Relaxed structures from a DFT study of these cases:
- a single Rh adatom on Si(111), with one CH3 on each top Si atom
- a 2-atom Rh cluster on Si(111), with one CH3 on each top Si atom
- a 3-atom Rh cluster on Si(111), with one CH3 on each top Si atom
- a 4-atom Rh cluster on Si(111), with one CH3 on each top Si atom
- a 5-atom Rh cluster on Si(111), with one CH3 on each top Si atom
- a 6-atom Rh cluster on Si(111), with one CH3 on each top Si atom

They can include metastable forms and reference structures, such as a clean host or a free molecule. Learned potentials proposed many of the starting structures, and made any amorphous part.

A slab (C9H36Rh4Si54), relaxed in rev-vdW-DF2 with the first 27 atoms held:
103
Lattice="11.531 0 0 -5.7655 9.9861 0 0 0 29.4" pbc="T T F"
H 1.919 1.111 2
H 5.762 1.111 2
H 9.606 1.111 2
H -0.003 4.44 2
H 3.841 4.44 2
H 7.684 4.44 2
H -1.925 7.769 2
H 1.919 7.769 2
H 5.762 7.769 2
Si 1.919 1.111 3.496
Si 5.762 1.111 3.496
Si 9.606 1.111 3.496
Si -0.003 4.44 3.496
Si 3.841 4.44 3.496
Si 7.684 4.44 3.496
Si -1.925 7.769 3.496
Si 1.919 7.769 3.496
Si 5.762 7.769 3.496
Si 3.841 0.002 4.28
Si 7.684 0.002 4.28
Si 11.528 0.002 4.28
Si 1.919 3.33 4.28
Si 5.762 3.33 4.28
Si 9.606 3.33 4.28
Si -0.003 6.659 4.28
Si 3.841 6.659 4.28
Si 7.684 6.659 4.28
Si -0.004 0.008 6.641
Si 3.84 0 6.635
Si 7.683 0.003 6.635
Si -1.919 3.328 6.641
Si 1.914 3.326 6.641
Si 5.763 3.334 6.632
Si -0.002 6.66 6.635
Si 3.844 6.657 6.632
Si 7.68 6.658 6.632
Si 3.844 2.222 7.419
Si 7.683 2.224 7.422
Si 1.922 5.549 7.421
Si 5.762 5.55 7.435
Si -1.928 5.552 7.419
Si -3.849 8.875 7.421
Si -0.003 8.878 7.429
Si 3.84 8.875 7.419
Si -0.003 2.221 7.467
Si -0.003 2.221 9.847
Si 3.849 2.226 9.771
Si 7.677 2.228 9.775
Si 5.762 5.55 9.795
Si -1.933 5.555 9.771
Si 1.928 5.553 9.775
Si -3.849 8.869 9.775
Si -0.003 8.879 9.786
Si 3.84 8.869 9.771
Si 1.943 1.098 10.567
Si 5.763 1.112 10.581
Si 9.582 1.097 10.567
Si 3.84 4.436 10.587
Si 7.688 4.442 10.587
Si -0.004 4.469 10.567
Si -1.926 7.77 10.581
Si 1.918 7.768 10.581
Si 5.759 7.771 10.587
C 2.1 1.012 12.476
C 9.428 1.003 12.475
C 5.772 1.115 12.499
C 3.843 4.412 12.5
C 7.705 4.459 12.5
C -0.011 4.649 12.476
C -1.933 7.776 12.498
C 1.916 7.758 12.499
C 5.734 7.779 12.5
H 2.775 0.188 12.738
H 8.377 0.829 12.737
H 0.372 5.642 12.739
H 10.057 0.182 12.86
H 6.343 0.262 12.891
H 1.068 0.815 12.901
H 4.752 1.046 12.901
H 2.498 1.967 12.861
H 6.225 2.037 12.891
H 9.771 1.996 12.901
H 4.538 3.648 12.877
H 8.402 3.713 12.912
H 0.67 3.848 12.902
H 2.847 4.182 12.909
H 6.706 4.248 12.908
H -1.038 4.523 12.857
H 4.16 5.382 12.909
H 8.017 5.444 12.877
H -1.365 6.928 12.901
H 2.482 6.901 12.891
H 6.417 7.02 12.908
H 4.725 7.556 12.876
H -2.958 7.71 12.891
H 0.891 7.696 12.891
H -1.479 8.697 12.891
H 2.371 8.673 12.901
H 6.031 8.756 12.911
Rh 1.152 1.419 14.784
Rh 10.25 1.621 14.781
Rh 0.111 3.626 14.784
Rh -0.009 2.22 16.77

A slab (C9H36Rh5Si54, net moment 5 μB), relaxed in r2SCAN+rVV10 with the first 27 atoms held:
104
Lattice="11.531 0 0 -5.7655 9.9861 0 0 0 29.4" pbc="T T F"
H 1.919 1.111 2
H 5.762 1.111 2
H 9.606 1.111 2
H -0.003 4.44 2
H 3.841 4.44 2
H 7.684 4.44 2
H -1.925 7.769 2
H 1.919 7.769 2
H 5.762 7.769 2
Si 1.919 1.111 3.496
Si 5.762 1.111 3.496
Si 9.606 1.111 3.496
Si -0.003 4.44 3.496
Si 3.841 4.44 3.496
Si 7.684 4.44 3.496
Si -1.925 7.769 3.496
Si 1.919 7.769 3.496
Si 5.762 7.769 3.496
Si 3.841 0.002 4.28
Si 7.684 0.002 4.28
Si 11.528 0.002 4.28
Si 1.919 3.33 4.28
Si 5.762 3.33 4.28
Si 9.606 3.33 4.28
Si -0.003 6.659 4.28
Si 3.841 6.659 4.28
Si 7.684 6.659 4.28
Si 0.014 0.002 6.613
Si 3.825 0 6.613
Si 7.685 0.031 6.624
Si 1.919 3.326 6.643
Si 5.76 3.326 6.633
Si 9.608 3.327 6.633
Si 7.682 6.647 6.629
Si 0.015 6.652 6.632
Si 3.822 6.652 6.633
Si -0.008 8.887 7.348
Si 3.848 8.888 7.349
Si -0.002 2.214 7.416
Si 3.84 2.211 7.415
Si -1.908 5.549 7.401
Si 5.743 5.548 7.403
Si -3.847 8.861 7.412
Si 7.685 2.242 7.458
Si 1.918 5.526 7.506
Si -1.87 5.549 9.739
Si 5.701 5.545 9.742
Si -0.053 8.938 9.664
Si 3.897 8.941 9.665
Si 0.016 2.195 9.761
Si 3.824 2.189 9.759
Si 7.686 2.256 9.833
Si -3.846 8.845 9.76
Si 1.917 5.764 9.896
Si 1.924 8.002 10.434
Si 5.748 1.105 10.548
Si 9.626 1.109 10.549
Si 7.683 4.527 10.538
Si -1.899 7.761 10.531
Si 5.739 7.758 10.533
Si 1.919 1.064 10.561
Si -0.116 4.296 10.781
Si 3.947 4.285 10.784
Rh 1.917 4.811 11.9
H 5.788 3.426 12.346
C 1.927 8.153 12.32
C 5.731 0.882 12.449
H -1.926 3.406 12.359
C 4.786 3.831 12.441
C -0.951 3.874 12.447
C 7.68 4.835 12.432
C -1.838 7.771 12.432
C 5.69 7.761 12.433
C 9.652 0.894 12.452
C 1.917 0.987 12.454
H -2.985 5.428 12.707
H 6.796 5.399 12.711
H 2.85 7.614 12.659
H 0.978 7.677 12.665
H 1.963 9.173 12.683
H 0.17 9.835 12.706
H 3.752 9.837 12.714
H 1.041 0.449 12.816
H 2.792 0.451 12.821
H -1.087 7.068 12.808
H 4.938 7.062 12.813
H 6.655 7.475 12.849
H 5.452 8.749 12.822
H -1.589 8.759 12.813
H 4.761 1.129 12.874
H 10.601 1.21 12.879
H 6.477 1.502 12.948
H 8.862 1.464 12.944
H 1.912 1.993 12.895
H 4.203 3 12.903
H -0.328 3.072 12.932
H -2.801 7.494 12.859
H 7.697 3.927 13.037
H 4.892 4.721 13.115
H -1.088 4.773 13.09
Rh 1.902 6.504 13.992
Rh 0.65 4.3 14.06
Rh 3.212 4.289 14.079
Rh 2.034 5.054 16.029

A slab (C9H36Rh5Si54, net moment 5 μB), relaxed in PBEsol with the first 27 atoms held:
104
Lattice="11.531 0 0 -5.7655 9.9861 0 0 0 29.4" pbc="T T F"
H 1.919 1.111 2
H 5.762 1.111 2
H 9.606 1.111 2
H -0.003 4.44 2
H 3.841 4.44 2
H 7.684 4.44 2
H -1.925 7.769 2
H 1.919 7.769 2
H 5.762 7.769 2
Si 1.919 1.111 3.496
Si 5.762 1.111 3.496
Si 9.606 1.111 3.496
Si -0.003 4.44 3.496
Si 3.841 4.44 3.496
Si 7.684 4.44 3.496
Si -1.925 7.769 3.496
Si 1.919 7.769 3.496
Si 5.762 7.769 3.496
Si 3.841 0.002 4.28
Si 7.684 0.002 4.28
Si 11.528 0.002 4.28
Si 1.919 3.33 4.28
Si 5.762 3.33 4.28
Si 9.606 3.33 4.28
Si -0.003 6.659 4.28
Si 3.841 6.659 4.28
Si 7.684 6.659 4.28
Si 0.015 0.007 6.612
Si 3.825 0.006 6.612
Si 7.686 0.038 6.622
Si -1.921 3.333 6.63
Si 1.92 3.328 6.638
Si 5.762 3.332 6.63
Si 0.016 6.659 6.627
Si 3.825 6.658 6.628
Si 7.685 6.652 6.628
Si -0.006 8.893 7.341
Si 3.847 8.893 7.343
Si -0.002 2.22 7.415
Si 3.842 2.218 7.412
Si -1.905 5.555 7.396
Si 5.745 5.553 7.4
Si -3.846 8.867 7.41
Si 7.686 2.249 7.455
Si 1.921 5.532 7.489
Si -1.864 5.56 9.733
Si 5.706 5.555 9.738
Si -0.059 8.951 9.657
Si 3.902 8.95 9.659
Si 0.019 2.205 9.76
Si 3.824 2.199 9.755
Si 7.688 2.266 9.825
Si -3.846 8.857 9.754
Si 1.919 5.782 9.862
Si 1.921 8.018 10.43
Si 5.75 1.12 10.541
Si 9.626 1.121 10.543
Si 7.689 4.535 10.531
Si -1.901 7.772 10.527
Si 5.743 7.769 10.53
Si 1.921 1.076 10.562
Si -0.121 4.307 10.784
Si 3.964 4.295 10.787
Rh 1.923 4.799 11.857
C 1.922 8.129 12.321
C 5.732 0.89 12.438
C 9.645 0.893 12.442
H -1.916 3.393 12.379
H 5.813 3.451 12.367
C 7.697 4.839 12.423
C -1.845 7.783 12.426
C 5.697 7.779 12.429
C 1.924 1.006 12.453
C 4.793 3.848 12.453
C -0.933 3.876 12.463
H 0.95 7.633 12.646
H 2.868 7.569 12.636
H -2.952 5.432 12.691
H 6.808 5.417 12.707
H 1.957 9.15 12.714
H 0.188 9.832 12.689
H 3.741 9.821 12.693
H 1.038 0.467 12.824
H 2.808 0.463 12.822
H -1.076 7.088 12.81
H 4.908 7.11 12.819
H 6.66 7.448 12.845
H -1.611 8.787 12.808
H 5.505 8.79 12.815
H 4.746 1.124 12.862
H 10.603 1.209 12.879
H 6.474 1.524 12.947
H 8.847 1.466 12.939
H 1.923 2.028 12.891
H -0.298 3.037 12.93
H 4.213 2.99 12.921
H -2.815 7.488 12.851
H 7.712 3.925 13.035
H -1.076 4.778 13.134
H 4.888 4.755 13.139
Rh 1.907 6.481 13.892
Rh 0.659 4.264 13.982
Rh 3.218 4.277 14.025
Rh 2.026 5.095 15.927

A slab (C9H36Rh5Si54, net moment 5 μB), relaxed in rev-vdW-DF2 with the first 27 atoms held:
104
Lattice="11.531 0 0 -5.7655 9.9861 0 0 0 29.4" pbc="T T F"
H 1.919 1.111 2
H 5.762 1.111 2
H 9.606 1.111 2
H -0.003 4.44 2
H 3.841 4.44 2
H 7.684 4.44 2
H -1.925 7.769 2
H 1.919 7.769 2
H 5.762 7.769 2
Si 1.919 1.111 3.496
Si 5.762 1.111 3.496
Si 9.606 1.111 3.496
Si -0.003 4.44 3.496
Si 3.841 4.44 3.496
Si 7.684 4.44 3.496
Si -1.925 7.769 3.496
Si 1.919 7.769 3.496
Si 5.762 7.769 3.496
Si 3.841 0.002 4.28
Si 7.684 0.002 4.28
Si 11.528 0.002 4.28
Si 1.919 3.33 4.28
Si 5.762 3.33 4.28
Si 9.606 3.33 4.28
Si -0.003 6.659 4.28
Si 3.841 6.659 4.28
Si 7.684 6.659 4.28
Si 0.012 0.002 6.622
Si 3.822 -0.001 6.621
Si 7.684 0.032 6.632
Si 5.758 3.326 6.641
Si 9.607 3.327 6.641
Si 7.682 6.646 6.638
Si 0.014 6.651 6.641
Si 3.821 6.652 6.641
Si 1.917 3.323 6.651
Si -0.005 2.214 7.437
Si 3.838 2.211 7.434
Si -1.908 5.548 7.419
Si 5.741 5.547 7.42
Si -3.849 8.86 7.428
Si -0.009 8.888 7.364
Si 3.846 8.888 7.365
Si 7.683 2.242 7.475
Si 1.917 5.523 7.521
Si -0.059 8.94 9.687
Si 3.894 8.941 9.688
Si 0.014 2.197 9.791
Si 3.818 2.19 9.787
Si 5.699 5.546 9.767
Si -1.87 5.55 9.765
Si -3.851 8.843 9.782
Si 7.681 2.258 9.856
Si 1.913 5.756 9.919
Si 1.919 7.998 10.462
Si 1.914 1.06 10.594
Si 5.744 1.108 10.58
Si 9.62 1.111 10.581
Si 7.681 4.529 10.57
Si -1.903 7.763 10.562
Si 5.735 7.759 10.565
Si -0.123 4.299 10.822
Si 3.952 4.287 10.822
Rh 1.917 4.805 11.952
H -1.93 3.392 12.414
H 5.789 3.411 12.401
C 1.922 8.143 12.355
C 5.73 0.884 12.491
C 9.635 0.895 12.492
C 1.909 0.968 12.495
C 4.785 3.835 12.489
C -0.953 3.876 12.499
C 7.678 4.832 12.473
C -1.845 7.773 12.47
C 5.682 7.76 12.474
H 2.854 7.603 12.697
H 0.965 7.659 12.703
H 1.952 9.169 12.725
H 0.16 9.828 12.75
H -2.978 5.425 12.751
H 6.791 5.404 12.755
H 3.746 9.828 12.756
H 1.034 0.409 12.853
H 2.8 0.441 12.863
H 4.756 1.145 12.92
H 10.584 1.224 12.932
H 1.887 1.978 12.944
H -1.085 7.072 12.855
H 4.923 7.056 12.854
H -2.815 7.489 12.901
H 6.654 7.474 12.895
H -1.602 8.77 12.858
H 5.44 8.755 12.866
H 6.491 1.502 12.989
H 8.827 1.457 12.983
H 4.184 3.007 12.961
H -0.317 3.066 12.985
H 7.692 3.915 13.079
H -1.097 4.781 13.145
H 4.897 4.737 13.16
Rh 1.901 6.5 14.034
Rh 0.651 4.266 14.119
Rh 3.221 4.273 14.161
Rh 2.03 5.08 16.087

A slab (C9H36Rh6Si54, net moment 6 μB), relaxed in r2SCAN+rVV10 with the first 27 atoms held:
105
Lattice="11.531 0 0 -5.7655 9.9861 0 0 0 29.4" pbc="T T F"
H 1.919 1.111 2
H 5.762 1.111 2
H 9.606 1.111 2
H -0.003 4.44 2
H 3.841 4.44 2
H 7.684 4.44 2
H -1.925 7.769 2
H 1.919 7.769 2
H 5.762 7.769 2
Si 1.919 1.111 3.496
Si 5.762 1.111 3.496
Si 9.606 1.111 3.496
Si -0.003 4.44 3.496
Si 3.841 4.44 3.496
Si 7.684 4.44 3.496
Si -1.925 7.769 3.496
Si 1.919 7.769 3.496
Si 5.762 7.769 3.496
Si 3.841 0.002 4.28
Si 7.684 0.002 4.28
Si 11.528 0.002 4.28
Si 1.919 3.33 4.28
Si 5.762 3.33 4.28
Si 9.606 3.33 4.28
Si -0.003 6.659 4.28
Si 3.841 6.659 4.28
Si 7.684 6.659 4.28
Si 0.015 0.005 6.615
Si 7.685 0.029 6.624
Si 1.919 3.319 6.638
Si 5.761 3.327 6.633
Si 9.607 3.329 6.635
Si 7.685 6.643 6.638
Si 0.004 6.653 6.629
Si 3.835 6.659 6.629
Si -1.944 9.983 6.611
Si -0.01 8.887 7.346
Si -0.005 2.218 7.421
Si 3.841 2.208 7.407
Si -1.907 5.543 7.426
Si 5.745 5.544 7.417
Si -3.848 8.86 7.418
Si 3.85 8.892 7.353
Si 7.684 2.24 7.457
Si 1.921 5.531 7.46
Si 3.815 2.192 9.747
Si -0.064 8.945 9.661
Si 3.907 8.953 9.672
Si 0.02 2.201 9.767
Si 7.681 2.251 9.831
Si -1.846 5.522 9.775
Si 5.69 5.527 9.761
Si 1.925 5.811 9.814
Si -3.846 8.833 9.768
Si 1.923 8.025 10.417
Si 5.736 1.109 10.543
Si 7.681 4.514 10.55
Si -1.898 7.749 10.535
Si 5.738 7.747 10.538
Si 1.918 1.06 10.554
Si 9.63 1.12 10.552
Si -0.051 4.288 10.818
Si 3.901 4.279 10.782
Rh 1.928 5.008 11.854
C 1.905 8.179 12.307
C 5.718 0.868 12.443
H -1.86 3.423 12.434
H 5.695 3.372 12.389
C 4.695 3.789 12.449
C -1.872 7.786 12.436
C 5.703 7.756 12.439
C 9.661 0.916 12.456
C 1.906 1.071 12.451
C -0.895 3.914 12.504
C 7.646 4.768 12.452
H 2.832 7.63 12.642
H 1.94 9.211 12.64
H 6.741 5.296 12.738
H 0.96 7.709 12.65
H 0.105 9.809 12.688
H 3.793 9.856 12.729
H 1.046 0.525 12.84
H 1.857 2.102 12.824
H -3.043 5.379 12.761
H -1.082 7.146 12.843
H 4.916 7.101 12.831
H -2.822 7.439 12.84
H 6.655 7.411 12.842
H -1.713 8.796 12.81
H 5.529 8.758 12.83
H 2.797 0.594 12.861
H 4.766 1.159 12.877
H 10.599 1.268 12.878
H 6.498 1.445 12.943
H 8.853 1.466 12.944
H 4.082 2.98 12.893
H 7.682 3.84 13.027
H -0.261 3.191 13.084
H 4.805 4.682 13.13
H -1.105 4.863 13.059
Rh 0.631 4.672 14.041
Rh 3.14 4.414 14.087
Rh 2.056 6.791 14.189
Rh 3.979 6.173 15.71
Rh 1.843 5.186 16.154

A slab (C9H36Rh6Si54, net moment 6 μB), relaxed in r2SCAN+rVV10 with the first 27 atoms held:
105
Lattice="11.531 0 0 -5.7655 9.9861 0 0 0 29.4" pbc="T T F"
H 1.919 1.111 2
H 5.762 1.111 2
H 9.606 1.111 2
H -0.003 4.44 2
H 3.841 4.44 2
H 7.684 4.44 2
H -1.925 7.769 2
H 1.919 7.769 2
H 5.762 7.769 2
Si 1.919 1.111 3.496
Si 5.762 1.111 3.496
Si 9.606 1.111 3.496
Si -0.003 4.44 3.496
Si 3.841 4.44 3.496
Si 7.684 4.44 3.496
Si -1.925 7.769 3.496
Si 1.919 7.769 3.496
Si 5.762 7.769 3.496
Si 3.841 0.002 4.28
Si 7.684 0.002 4.28
Si 11.528 0.002 4.28
Si 1.919 3.33 4.28
Si 5.762 3.33 4.28
Si 9.606 3.33 4.28
Si -0.003 6.659 4.28
Si 3.841 6.659 4.28
Si 7.684 6.659 4.28
Si 0.015 0 6.613
Si 3.824 0.001 6.613
Si 7.685 0.032 6.624
Si -1.922 3.328 6.633
Si 1.919 3.324 6.642
Si 5.76 3.328 6.633
Si 7.685 6.643 6.633
Si 0.01 6.657 6.63
Si 3.828 6.657 6.63
Si -0.003 2.212 7.414
Si 3.841 2.213 7.414
Si -1.904 5.547 7.41
Si 5.743 5.547 7.412
Si -3.846 8.858 7.412
Si -0.008 8.891 7.352
Si 3.847 8.891 7.352
Si 7.684 2.242 7.457
Si 1.919 5.533 7.483
Si -0.059 8.947 9.67
Si 3.9 8.946 9.67
Si 0.019 2.186 9.757
Si 3.822 2.187 9.757
Si 7.686 2.255 9.831
Si -1.847 5.533 9.751
Si 5.687 5.532 9.754
Si -3.845 8.832 9.759
Si 1.918 5.804 9.854
Si 1.92 8.022 10.437
Si 5.743 1.113 10.549
Si 9.628 1.113 10.55
Si 7.687 4.523 10.537
Si -1.896 7.751 10.532
Si 5.737 7.751 10.532
Si 1.921 1.053 10.552
Si -0.069 4.276 10.786
Si 3.91 4.275 10.79
Rh 1.921 4.913 11.859
C 1.922 8.172 12.329
C 1.916 1.011 12.447
H -1.883 3.404 12.367
H 5.737 3.412 12.354
C 7.691 4.816 12.433
C -1.85 7.776 12.433
C 5.698 7.779 12.433
C 5.709 0.91 12.454
C 9.648 0.91 12.454
C -0.915 3.888 12.46
C 4.767 3.888 12.46
H -2.967 5.396 12.712
H 6.82 5.396 12.716
H 0.986 7.661 12.672
H 2.857 7.657 12.668
H 1.925 9.198 12.68
H 0.105 9.859 12.726
H 3.759 9.852 12.723
H 1.02 0.513 12.821
H 2.774 0.456 12.829
H -1.081 7.102 12.823
H 4.922 7.115 12.828
H 6.654 7.462 12.848
H -1.634 8.775 12.808
H 5.501 8.781 12.808
H 4.746 1.204 12.866
H 10.589 1.243 12.885
H 8.847 1.472 12.937
H 1.943 2.027 12.86
H -2.808 7.473 12.854
H 6.477 1.506 12.951
H -0.293 3.118 13.003
H 4.16 3.112 13.01
H 7.692 3.905 13.033
H -1.115 4.801 13.067
H 4.97 4.8 13.067
Rh 0.642 4.423 14.075
Rh 3.208 4.424 14.065
Rh 1.926 6.642 14.092
Rh 1.931 2.922 15.668
Rh 1.932 5.316 16.106

A slab (C9H36Rh6Si54, net moment 6 μB), relaxed in r2SCAN+rVV10 with the first 27 atoms held:
105
Lattice="11.531 0 0 -5.7655 9.9861 0 0 0 29.4" pbc="T T F"
H 1.919 1.111 2
H 5.762 1.111 2
H 9.606 1.111 2
H -0.003 4.44 2
H 3.841 4.44 2
H 7.684 4.44 2
H -1.925 7.769 2
H 1.919 7.769 2
H 5.762 7.769 2
Si 1.919 1.111 3.496
Si 5.762 1.111 3.496
Si 9.606 1.111 3.496
Si -0.003 4.44 3.496
Si 3.841 4.44 3.496
Si 7.684 4.44 3.496
Si -1.925 7.769 3.496
Si 1.919 7.769 3.496
Si 5.762 7.769 3.496
Si 3.841 0.002 4.28
Si 7.684 0.002 4.28
Si 11.528 0.002 4.28
Si 1.919 3.33 4.28
Si 5.762 3.33 4.28
Si 9.606 3.33 4.28
Si -0.003 6.659 4.28
Si 3.841 6.659 4.28
Si 7.684 6.659 4.28
Si 7.684 0.002 6.631
Si 1.923 3.342 6.637
Si 5.766 3.335 6.628
Si 9.611 3.323 6.632
Si -3.846 6.66 6.621
Si -0.011 6.653 6.629
Si 3.83 6.657 6.638
Si -5.763 9.984 6.627
Si -1.922 9.98 6.615
Si 0.009 2.215 7.412
Si 3.846 2.207 7.384
Si 7.685 2.223 7.417
Si -1.937 5.541 7.414
Si 5.768 5.559 7.404
Si -3.839 8.876 7.407
Si -0.005 8.871 7.403
Si 3.843 8.882 7.409
Si 1.902 5.562 7.451
Si 3.849 2.197 9.718
Si 0.003 2.208 9.763
Si 7.683 2.221 9.772
Si -1.953 5.545 9.77
Si 1.902 5.558 9.831
Si 5.761 5.563 9.752
Si -3.845 8.873 9.757
Si -0.01 8.87 9.75
Si 3.844 8.884 9.758
Si 3.844 4.412 10.449
Si 1.942 1.104 10.547
Si 5.765 1.096 10.54
Si -0.037 4.426 10.539
Si 9.61 1.116 10.56
Si 7.649 4.44 10.575
Si -1.927 7.759 10.557
Si 1.917 7.801 10.567
Si 5.765 7.781 10.552
H 4.062 3.452 12.284
C 5.81 1.04 12.448
C -0.167 4.308 12.442
C 5.809 7.875 12.447
C 2.105 1.05 12.453
C 9.648 1.179 12.468
C 7.547 4.454 12.503
C -1.9 7.666 12.46
C 1.94 8.042 12.47
Rh 3.702 5.003 12.621
H 3.1 0.66 12.695
H 5.292 0.164 12.843
H 6.835 1.023 12.821
H 10.675 1.148 12.839
H 9.195 2.104 12.83
H 0.572 3.545 12.764
H 7.092 3.506 12.847
H -1.146 3.954 12.758
H 6.925 5.325 12.804
H -2.577 6.886 12.813
H -0.899 7.421 12.82
H 6.814 7.707 12.838
H 3.008 8.027 12.78
H 5.474 8.858 12.788
H 1.508 8.999 12.752
H 9.104 0.348 12.917
H 1.369 0.413 12.943
H 5.34 1.944 12.878
H 1.998 2.083 12.861
H 0.023 5.281 12.918
H 5.145 7.118 12.892
H -2.204 8.602 12.93
H 8.515 4.545 12.994
H 1.347 7.241 12.982
Rh 3.579 2.768 14.008
Rh 5.598 4.425 14.172
Rh 1.739 4.467 14.205
Rh 2.709 6.648 14.315
H 5.477 6.762 15.36
C 5.434 5.699 15.621
Rh 3.734 4.768 15.813
H 6.017 5.428 16.523

A slab (C9H36Rh6Si54, net moment 6 μB), relaxed in PBEsol with the first 27 atoms held:
105
Lattice="11.531 0 0 -5.7655 9.9861 0 0 0 29.4" pbc="T T F"
H 1.919 1.111 2
H 5.762 1.111 2
H 9.606 1.111 2
H -0.003 4.44 2
H 3.841 4.44 2
H 7.684 4.44 2
H -1.925 7.769 2
H 1.919 7.769 2
H 5.762 7.769 2
Si 1.919 1.111 3.496
Si 5.762 1.111 3.496
Si 9.606 1.111 3.496
Si -0.003 4.44 3.496
Si 3.841 4.44 3.496
Si 7.684 4.44 3.496
Si -1.925 7.769 3.496
Si 1.919 7.769 3.496
Si 5.762 7.769 3.496
Si 3.841 0.002 4.28
Si 7.684 0.002 4.28
Si 11.528 0.002 4.28
Si 1.919 3.33 4.28
Si 5.762 3.33 4.28
Si 9.606 3.33 4.28
Si -0.003 6.659 4.28
Si 3.841 6.659 4.28
Si 7.684 6.659 4.28
Si 0.027 0.017 6.616
Si 3.835 0.008 6.612
Si 7.698 0.041 6.623
Si -1.912 3.34 6.632
Si 1.933 3.319 6.629
Si 5.775 3.339 6.631
Si -3.835 6.652 6.639
Si 0.006 6.669 6.62
Si 3.859 6.675 6.622
Si 0.006 8.899 7.346
Si 0.008 2.232 7.42
Si 3.858 2.222 7.408
Si 1.935 5.546 7.4
Si -1.895 5.553 7.428
Si 5.759 5.553 7.426
Si -3.835 8.872 7.415
Si 3.861 8.905 7.357
Si 7.698 2.251 7.454
Si 3.837 2.217 9.748
Si 1.946 5.85 9.722
Si -0.043 8.96 9.663
Si 3.93 8.971 9.677
Si 0.05 2.233 9.767
Si 7.706 2.268 9.824
Si -1.814 5.537 9.776
Si 5.708 5.54 9.774
Si -3.826 8.852 9.761
Si 1.945 8.04 10.44
Si 5.761 1.133 10.536
Si 9.659 1.148 10.547
Si 7.71 4.528 10.543
Si -1.879 7.766 10.531
Si 5.764 7.766 10.539
Si 1.943 1.081 10.55
Si -0.004 4.327 10.821
Si 3.922 4.3 10.807
Rh 1.969 5.134 11.789
C 1.933 8.228 12.332
C 5.742 0.888 12.432
C 9.714 0.955 12.449
C 1.947 1.122 12.446
H 5.731 3.389 12.395
C 7.686 4.768 12.445
C -1.853 7.811 12.43
C 5.77 7.802 12.437
H -1.79 3.441 12.453
C 4.714 3.795 12.48
C -0.828 3.965 12.528
H 1.979 9.284 12.625
H 6.77 5.293 12.744
H -2.996 5.393 12.749
H 2.888 7.68 12.673
H 0.97 7.772 12.699
H 0.129 9.817 12.674
H 3.874 9.883 12.732
H 1.929 2.173 12.802
H -1.039 7.186 12.844
H -2.804 7.44 12.841
H 6.714 7.385 12.817
H -1.717 8.837 12.8
H 5.695 8.833 12.815
H 1.071 0.598 12.857
H 2.84 0.627 12.856
H 4.778 1.183 12.866
H 10.662 1.336 12.854
H 6.528 1.468 12.94
H 4.941 7.207 12.871
H 8.897 1.498 12.951
H 4.121 2.969 12.956
H 7.739 3.831 13.02
H -0.18 3.239 13.137
H -1.088 4.926 13.079
H 4.891 4.71 13.173
Rh 0.682 4.763 13.94
Rh 3.213 4.555 13.958
Rh 2.098 6.868 14.161
Rh 3.991 6.244 15.68
Rh 1.887 5.2 16.052

A slab (C9H36Rh6Si54, net moment 6 μB), relaxed in rev-vdW-DF2 with the first 27 atoms held:
105
Lattice="11.531 0 0 -5.7655 9.9861 0 0 0 29.4" pbc="T T F"
H 1.919 1.111 2
H 5.762 1.111 2
H 9.606 1.111 2
H -0.003 4.44 2
H 3.841 4.44 2
H 7.684 4.44 2
H -1.925 7.769 2
H 1.919 7.769 2
H 5.762 7.769 2
Si 1.919 1.111 3.496
Si 5.762 1.111 3.496
Si 9.606 1.111 3.496
Si -0.003 4.44 3.496
Si 3.841 4.44 3.496
Si 7.684 4.44 3.496
Si -1.925 7.769 3.496
Si 1.919 7.769 3.496
Si 5.762 7.769 3.496
Si 3.841 0.002 4.28
Si 7.684 0.002 4.28
Si 11.528 0.002 4.28
Si 1.919 3.33 4.28
Si 5.762 3.33 4.28
Si 9.606 3.33 4.28
Si -0.003 6.659 4.28
Si 3.841 6.659 4.28
Si 7.684 6.659 4.28
Si 0.014 0.006 6.625
Si 7.684 0.031 6.633
Si 1.918 3.315 6.645
Si 5.76 3.328 6.641
Si 9.606 3.33 6.643
Si 7.684 6.644 6.646
Si 0.001 6.655 6.637
Si 3.837 6.661 6.637
Si -1.944 9.984 6.621
Si -0.006 2.219 7.44
Si 3.841 2.209 7.428
Si -1.908 5.544 7.444
Si 5.744 5.544 7.436
Si -3.849 8.861 7.434
Si -0.009 8.888 7.366
Si 3.847 8.894 7.373
Si 7.683 2.241 7.475
Si 1.921 5.53 7.465
Si -0.064 8.945 9.69
Si 3.903 8.954 9.7
Si 0.02 2.206 9.796
Si 3.812 2.195 9.776
Si -1.845 5.526 9.801
Si 5.687 5.53 9.787
Si 1.922 5.806 9.823
Si -3.849 8.835 9.789
Si 7.679 2.256 9.855
Si 1.921 8.019 10.464
Si 1.916 1.059 10.587
Si 5.736 1.114 10.577
Si 9.626 1.126 10.585
Si 7.68 4.518 10.58
Si -1.901 7.753 10.567
Si 5.736 7.751 10.569
Si 3.903 4.283 10.822
Si -0.053 4.295 10.854
Rh 1.929 5.039 11.895
C 1.905 8.183 12.366
C 5.718 0.875 12.487
C 9.653 0.93 12.499
C 1.902 1.06 12.494
H -1.861 3.424 12.486
H 5.695 3.367 12.45
C 4.691 3.798 12.501
C 7.643 4.771 12.492
C -1.877 7.793 12.475
C 5.705 7.768 12.478
C -0.894 3.93 12.552
H 2.842 7.637 12.705
H 0.954 7.712 12.719
H 1.94 9.226 12.689
H 0.099 9.809 12.736
H 6.734 5.306 12.78
H -3.038 5.384 12.804
H 3.799 9.862 12.779
H 1.041 0.499 12.881
H 2.805 0.586 12.902
H 4.761 1.178 12.923
H 10.591 1.299 12.928
H 1.845 2.095 12.875
H 4.916 7.109 12.879
H -1.076 7.157 12.89
H -2.831 7.436 12.886
H 6.667 7.428 12.884
H -1.727 8.812 12.854
H 5.527 8.779 12.866
H 6.51 1.454 12.986
H 8.828 1.472 12.985
H 4.063 2.995 12.961
H -0.25 3.21 13.147
H 7.678 3.836 13.07
H -1.12 4.891 13.1
H 4.813 4.709 13.172
Rh 3.148 4.452 14.142
Rh 0.617 4.705 14.091
Rh 2.061 6.817 14.282
Rh 3.965 6.197 15.826
Rh 1.818 5.173 16.22
